Relaxed structures: Fm-3m Au(111) on Pnma Ca2Sn(001)

11 cells of Au(111) on 2 of Ca2Sn(001), with [2-31] along [100]; the film is strained by +3.8% and −4.6% in the plane and +0.6% along its normal. The learned potential PET-MAD placed the film on the substrate, for up to three pairs of terminations. DFT then relaxed up to 6 Å on each side of the interface, with the rest of the substrate held and the rest of the film rigid, and the same atoms of each slab alone.

The interface (Au55Ca40Sn20), relaxed in r2SCAN+rVV10:
115
Lattice="0 7.9072 0 -10.081 0 0 0 0 48" pbc="T T F"
Ca -6.301 3.78 7.108
Ca -1.261 3.78 7.108
Sn -8.822 2.051 7.673
Sn -3.781 2.051 7.673
Ca -8.829 6.814 7.804
Ca -3.788 6.814 7.804
Ca -6.302 1.148 9.269
Ca -1.262 1.148 9.269
Sn -6.306 5.927 9.572
Sn -1.266 5.927 9.572
Ca -8.821 3.787 10.354
Ca -3.78 3.787 10.354
Ca -8.818 7.76 11.562
Ca -3.778 7.76 11.562
Sn -6.301 1.98 12.306
Sn -1.26 1.98 12.306
Ca -6.301 5.196 12.671
Ca -1.26 5.196 12.671
Ca -8.821 2.712 14.024
Ca -3.78 2.712 14.024
Sn -8.821 5.927 14.389
Sn -3.78 5.927 14.389
Ca -6.301 0.179 15.099
Ca -1.26 0.179 15.099
Ca -6.301 4.132 16.363
Ca -1.26 4.132 16.363
Sn -8.821 1.973 17.072
Sn -3.78 1.973 17.072
Ca -8.821 6.665 17.437
Ca -3.78 6.665 17.437
Ca -6.301 1.242 18.79
Ca -1.26 1.242 18.79
Sn -6.301 5.934 19.155
Sn -1.26 5.934 19.155
Ca -8.821 3.775 19.865
Ca -3.78 3.775 19.865
Ca -8.821 7.728 21.128
Ca -3.78 7.728 21.128
Sn -6.301 1.98 21.838
Sn -1.26 1.98 21.838
Ca -6.301 5.196 22.203
Ca -1.26 5.196 22.203
Ca -8.821 2.712 23.556
Ca -3.78 2.712 23.556
Sn -8.821 5.927 23.921
Sn -3.78 5.927 23.921
Ca -1.272 0.194 24.606
Ca -6.288 0.165 24.655
Ca -6.282 4.064 25.837
Ca -1.268 4.004 25.85
Sn -3.776 1.821 26.49
Sn -8.862 1.867 26.528
Ca -8.88 6.713 27.029
Ca -3.71 6.684 27.079
Ca -6.337 1.079 28.504
Ca -1.318 1.154 28.621
Sn -6.27 5.774 28.576
Sn -1.253 5.536 28.767
Ca -3.873 3.644 28.994
Ca -8.73 3.8 28.975
Au -1.276 3.523 30.827
Au -5.07 7.256 30.763
Au -2.37 6.647 31.024
Au -7.754 0.022 31.064
Au -3.173 1.49 31.095
Au -9.652 5.859 31.08
Au -5.825 2.239 31.164
Au -6.904 5.01 31.176
Au -0.402 0.757 31.319
Au -8.559 2.717 31.489
Au -4.129 4.5 31.583
Au -8.036 6.299 33.55
Au -3.39 7.724 33.529
Au -6.131 0.53 33.574
Au -1.559 2.019 33.621
Au -9.826 4.159 33.566
Au -0.679 6.996 33.636
Au -4.291 2.654 33.688
Au -7.02 3.455 33.694
Au -2.444 4.866 33.673
Au -5.299 5.704 33.718
Au -8.88 1.186 33.757
Au -1.792 0.341 36.018
Au -4.541 1.06 36.018
Au -7.29 1.779 36.018
Au -10.04 2.498 36.018
Au -2.708 3.217 36.018
Au -5.458 3.936 36.018
Au -8.207 4.654 36.018
Au -0.875 5.373 36.018
Au -3.625 6.092 36.018
Au -6.374 6.811 36.018
Au -9.123 7.53 36.018
Au -7.583 0.11 38.403
Au -0.252 0.829 38.403
Au -3.001 1.548 38.403
Au -5.75 2.267 38.403
Au -8.5 2.985 38.403
Au -1.168 3.704 38.403
Au -3.918 4.423 38.403
Au -6.667 5.142 38.403
Au -9.416 5.861 38.403
Au -2.085 6.58 38.403
Au -4.834 7.298 38.403
Au -6.034 0.595 40.85
Au -8.784 1.314 40.85
Au -1.452 2.033 40.85
Au -4.201 2.752 40.85
Au -6.951 3.47 40.85
Au -9.7 4.189 40.85
Au -2.368 4.908 40.85
Au -5.118 5.627 40.85
Au -7.867 6.346 40.85
Au -0.535 7.065 40.85
Au -3.285 7.784 40.85

The strained slab of Fm-3m Au(111) alone (Au55), relaxed in r2SCAN+rVV10:
55
Lattice="0 7.9072 0 -10.081 0 0 0 0 23.04" pbc="T T F"
Au -7.769 0.063 6.74
Au -0.437 0.782 6.74
Au -3.186 1.5 6.739
Au -5.935 2.219 6.74
Au -8.685 2.938 6.74
Au -1.354 3.657 6.739
Au -4.103 4.376 6.739
Au -6.852 5.095 6.74
Au -9.601 5.813 6.74
Au -2.27 6.532 6.739
Au -5.019 7.251 6.739
Au -6.155 0.556 9.156
Au -8.905 1.275 9.156
Au -1.574 1.995 9.156
Au -4.323 2.714 9.156
Au -7.072 3.432 9.156
Au -9.821 4.15 9.156
Au -2.49 4.87 9.156
Au -5.239 5.589 9.156
Au -7.989 6.307 9.156
Au -0.658 7.026 9.156
Au -3.406 7.745 9.156
Au -1.822 0.32 11.521
Au -4.571 1.039 11.521
Au -7.32 1.757 11.521
Au -10.07 2.476 11.521
Au -2.738 3.195 11.521
Au -5.488 3.914 11.521
Au -8.237 4.633 11.521
Au -0.905 5.352 11.521
Au -3.655 6.07 11.521
Au -6.404 6.789 11.521
Au -9.153 7.508 11.521
Au -7.613 0.088 13.906
Au -0.282 0.807 13.906
Au -3.031 1.526 13.906
Au -5.78 2.245 13.906
Au -8.53 2.964 13.906
Au -1.198 3.683 13.906
Au -3.947 4.401 13.906
Au -6.697 5.12 13.906
Au -9.446 5.839 13.906
Au -2.115 6.558 13.906
Au -4.864 7.277 13.906
Au -6.064 0.573 16.353
Au -8.813 1.292 16.353
Au -1.482 2.011 16.353
Au -4.231 2.73 16.353
Au -6.981 3.449 16.353
Au -9.73 4.168 16.353
Au -2.398 4.886 16.353
Au -5.148 5.605 16.353
Au -7.897 6.324 16.353
Au -0.565 7.043 16.353
Au -3.315 7.762 16.353
